Relaxed structures: Fm-3m KCl(100) on I4/mcm KInTe2(211)

8 cells of KCl(100) on 2 of KInTe2(211), with [010] along [11-3]; the film is strained by +2.0% and +0.6% in the plane and −0.1% along its normal. The learned potential PET-MAD placed the film on the substrate, for up to three pairs of terminations. DFT then relaxed up to 6 Å on each side of the interface, with the rest of the substrate held and the rest of the film rigid, and the same atoms of each slab alone.

The interface (48 Cl, 28 In, 76 K and 56 Te atoms), relaxed in r2SCAN+rVV10:
208
Lattice="5.6729 11.2276 0 -8.5559 11.2276 0 0 0 53.76" pbc="T T F"
K -1.763 10.791 6.687
K 5.352 10.791 6.687
Te -5.593 15.774 6.85
Te 1.522 15.774 6.85
Te -0.33 7.585 7.241
Te -1.772 18.812 7.241
In -1.501 5.2 7.257
Te -5.434 11.004 7.276
Te 1.68 11.004 7.276
In -2.943 16.428 7.257
Te -0.379 2.767 8.017
Te -1.821 13.995 8.017
In -4.62 13.526 8.235
In 2.495 13.526 8.235
K -3.867 7.966 8.299
K 3.248 7.966 8.299
K 1.35 5.335 9.973
In -6.408 10.856 9.953
In 0.706 10.856 9.953
K -0.091 16.563 9.973
Te -2.091 10.507 10.239
Te 5.023 10.507 10.239
Te -2.177 5.758 10.712
Te -3.619 16.986 10.712
Te -5.516 13.352 10.904
Te 1.598 13.352 10.904
Te -5.54 8.619 11.419
Te 1.574 8.619 11.419
K -0.496 2.618 11.669
In -1.217 8.231 11.669
K -1.938 13.845 11.669
In -2.658 19.459 11.669
In -3.108 5.592 13.376
K -3.829 11.206 13.376
K 3.286 11.206 13.376
In -4.549 16.82 13.376
Te 1.216 5.205 13.626
Te -0.226 16.432 13.626
Te -7.386 11.692 14.127
Te -0.271 11.692 14.127
Te -2.162 8.081 14.331
Te -3.604 19.309 14.331
Te -2.208 3.34 14.832
Te -3.649 14.568 14.832
K -5.719 8.567 15.082
K 1.395 8.567 15.082
In -6.44 14.181 15.082
In 0.674 14.181 15.082
K -0.496 5.928 16.788
In -8.331 11.541 16.788
In -1.217 11.541 16.788
K -1.938 17.155 16.788
Te -4.008 11.154 17.039
Te 3.107 11.154 17.039
Te -4.053 6.413 17.54
Te 3.061 6.413 17.54
Te 1.17 2.803 17.744
Te -0.271 14.03 17.744
Te -0.317 9.289 18.245
Te -1.758 20.517 18.245
K -2.387 3.288 18.495
In -3.108 8.902 18.495
In 4.007 8.902 18.495
K -3.829 14.516 18.495
In 2.116 6.263 20.201
K -5.719 11.877 20.201
K 1.395 11.877 20.201
In 0.674 17.49 20.201
Te -0.675 5.875 20.452
Te -2.117 17.103 20.452
Te -0.721 1.135 20.953
Te -2.162 12.362 20.953
Te -4.053 8.752 21.157
Te 3.061 8.752 21.157
Te -5.54 15.238 21.657
Te 1.574 15.238 21.657
In 0.225 3.623 21.908
K -0.496 9.237 21.908
In -1.217 14.851 21.908
K -1.938 20.465 21.908
K -2.387 6.598 23.614
In -3.108 12.212 23.614
In 4.007 12.212 23.614
K -3.829 17.826 23.614
Te -5.898 11.825 23.865
Te 1.216 11.825 23.865
Te -0.287 18.319 24.336
Te 1.223 7.093 24.378
Te -0.706 3.458 24.57
Te -2.146 14.694 24.553
Te -2.252 9.935 25.065
Te 4.905 9.949 25.055
K 1.389 15.128 25.216
In -5.045 9.574 25.328
In 2.118 9.594 25.334
K -5.593 15.104 25.375
K -0.508 12.484 26.943
K -7.566 12.475 27.016
In -1.209 18.125 26.996
In 0.322 6.963 27.053
Te -2.489 6.609 27.265
Te -3.93 17.561 27.487
In -1.5 4.085 27.8
Te 3.019 12.921 27.903
Te -6.039 9.409 27.977
Te 1.14 9.477 27.995
Te -3.93 12.922 27.981
Te -0.026 15.927 28.301
Te 1.177 4.616 28.354
In -2.708 15.246 28.561
K 4.564 9.62 28.691
K -2.617 9.819 28.803
K 1.08 13.562 31.204
Cl -0.824 10.871 31.303
Cl -2.422 15.275 31.256
K -0.531 17.922 31.31
K -5.192 16.616 31.352
Cl -3.485 19.408 31.389
K -3.611 12.393 31.526
K -0.594 3.77 31.553
Cl -3.395 5.142 31.589
Cl -4.656 9.454 31.559
K 2.057 9.468 31.583
K -7.506 10.847 31.648
Cl 3.829 12.007 31.611
Cl -6.383 13.683 31.625
Cl 0.697 6.739 31.688
K -2.045 7.856 31.688
Cl 0.748 13.641 34.458
K -2.079 15.107 34.548
Cl -0.654 17.887 34.507
Cl -0.64 3.83 34.645
K -3.492 5.206 34.629
K -4.865 9.452 34.645
Cl 2.172 9.465 34.635
K -0.675 10.87 34.551
K 3.644 12.244 34.636
Cl -3.48 12.303 34.613
Cl -4.905 16.504 34.551
K -3.506 19.299 34.553
K 0.792 6.63 34.689
Cl -2.055 8.044 34.684
Cl -7.698 10.842 34.666
K -6.337 13.703 34.655
K -0.629 3.848 37.722
Cl -3.477 5.252 37.722
Cl 0.789 6.655 37.722
K -2.059 8.058 37.722
Cl -4.907 9.462 37.722
K 2.207 9.462 37.722
K -7.755 10.865 37.722
Cl -0.641 10.865 37.722
K -3.489 12.269 37.722
Cl 3.626 12.269 37.722
Cl -6.337 13.672 37.722
K 0.778 13.672 37.722
Cl -2.071 15.076 37.722
K -4.919 16.479 37.722
K -0.652 17.883 37.722
Cl -3.5 19.286 37.722
Cl -0.629 3.848 40.841
K -3.477 5.252 40.841
K 0.789 6.655 40.841
Cl -2.059 8.058 40.841
K -4.907 9.462 40.841
Cl 2.207 9.462 40.841
Cl -7.755 10.865 40.841
K -0.641 10.865 40.841
Cl -3.489 12.269 40.841
K 3.626 12.269 40.841
K -6.337 13.672 40.841
Cl 0.778 13.672 40.841
K -2.071 15.076 40.841
Cl -4.919 16.479 40.841
Cl -0.652 17.883 40.841
K -3.5 19.286 40.841
K -0.617 3.855 43.962
Cl -3.482 5.249 43.96
Cl 0.784 6.652 43.96
K -2.047 8.065 43.962
Cl -4.912 9.459 43.96
K 2.219 9.468 43.962
K -7.743 10.872 43.962
Cl -0.646 10.862 43.96
K -3.477 12.275 43.962
Cl 3.621 12.266 43.96
Cl -6.342 13.669 43.96
K 0.79 13.679 43.962
Cl -2.076 15.073 43.96
K -4.907 16.486 43.962
K -0.64 17.889 43.962
Cl -3.506 19.283 43.96
Cl -0.629 3.844 47.076
K -3.476 5.25 47.056
K 0.791 6.653 47.056
Cl -2.059 8.054 47.076
K -4.906 9.46 47.056
Cl 2.207 9.457 47.076
Cl -7.755 10.861 47.076
K -0.639 10.863 47.056
Cl -3.489 12.264 47.076
K 3.627 12.267 47.056
K -6.335 13.67 47.056
Cl 0.778 13.668 47.076
K -2.069 15.074 47.056
Cl -4.919 16.474 47.076
Cl -0.652 17.878 47.076
K -3.499 19.284 47.056

The strained slab of Fm-3m KCl(100) alone (48 Cl and 48 K atoms), relaxed in r2SCAN+rVV10:
96
Lattice="5.6729 11.2276 0 -8.5559 11.2276 0 0 0 28.8" pbc="T T F"
K -0.623 3.846 6.644
Cl -3.472 5.252 6.611
Cl 0.795 6.653 6.611
K -2.052 8.059 6.637
Cl -4.904 9.464 6.614
K 2.218 9.457 6.636
K -7.731 10.861 6.641
Cl -0.634 10.864 6.61
K -3.479 12.269 6.641
Cl 3.634 12.264 6.612
Cl -6.331 13.671 6.613
K 0.79 13.669 6.64
Cl -2.062 15.073 6.615
K -4.905 16.476 6.637
K -0.642 17.883 6.641
Cl -3.492 19.283 6.614
Cl -0.627 3.847 9.724
K -3.469 5.25 9.718
K 0.798 6.655 9.717
Cl -2.055 8.057 9.723
K -4.9 9.459 9.722
Cl 2.211 9.46 9.724
Cl -7.75 10.862 9.723
K -0.632 10.861 9.718
Cl -3.484 12.267 9.723
K 3.636 12.266 9.72
K -6.33 13.67 9.718
Cl 0.784 13.67 9.723
K -2.061 15.075 9.72
Cl -4.915 16.476 9.719
Cl -0.647 17.882 9.723
K -3.493 19.285 9.719
K -0.628 3.851 12.837
Cl -3.476 5.255 12.837
Cl 0.79 6.658 12.837
K -2.058 8.062 12.837
Cl -4.906 9.465 12.837
K 2.208 9.465 12.837
K -7.754 10.869 12.837
Cl -0.64 10.869 12.837
K -3.488 12.272 12.837
Cl 3.626 12.272 12.837
Cl -6.336 13.675 12.837
K 0.778 13.675 12.837
Cl -2.07 15.079 12.837
K -4.918 16.482 12.837
K -0.652 17.886 12.837
Cl -3.5 19.289 12.837
Cl -0.628 3.851 15.955
K -3.476 5.255 15.955
K 0.79 6.658 15.955
Cl -2.058 8.062 15.955
K -4.906 9.465 15.955
Cl 2.208 9.465 15.955
Cl -7.754 10.869 15.955
K -0.64 10.869 15.955
Cl -3.488 12.272 15.955
K 3.626 12.272 15.955
K -6.336 13.675 15.955
Cl 0.778 13.675 15.955
K -2.07 15.079 15.955
Cl -4.918 16.482 15.955
Cl -0.652 17.886 15.955
K -3.5 19.289 15.955
K -0.616 3.858 19.076
Cl -3.481 5.252 19.075
Cl 0.785 6.655 19.075
K -2.046 8.068 19.076
Cl -4.911 9.462 19.075
K 2.22 9.472 19.076
K -7.742 10.875 19.076
Cl -0.645 10.866 19.075
K -3.476 12.279 19.076
Cl 3.621 12.269 19.075
Cl -6.341 13.673 19.075
K 0.79 13.682 19.076
Cl -2.075 15.076 19.075
K -4.906 16.489 19.076
K -0.639 17.892 19.076
Cl -3.505 19.286 19.075
Cl -0.628 3.847 22.19
K -3.475 5.253 22.171
K 0.791 6.656 22.171
Cl -2.058 8.057 22.19
K -4.905 9.463 22.171
Cl 2.208 9.461 22.19
Cl -7.754 10.864 22.19
K -0.638 10.867 22.171
Cl -3.488 12.267 22.19
K 3.628 12.27 22.171
K -6.335 13.673 22.171
Cl 0.778 13.671 22.19
K -2.068 15.077 22.171
Cl -4.918 16.478 22.19
Cl -0.652 17.881 22.19
K -3.498 19.287 22.171
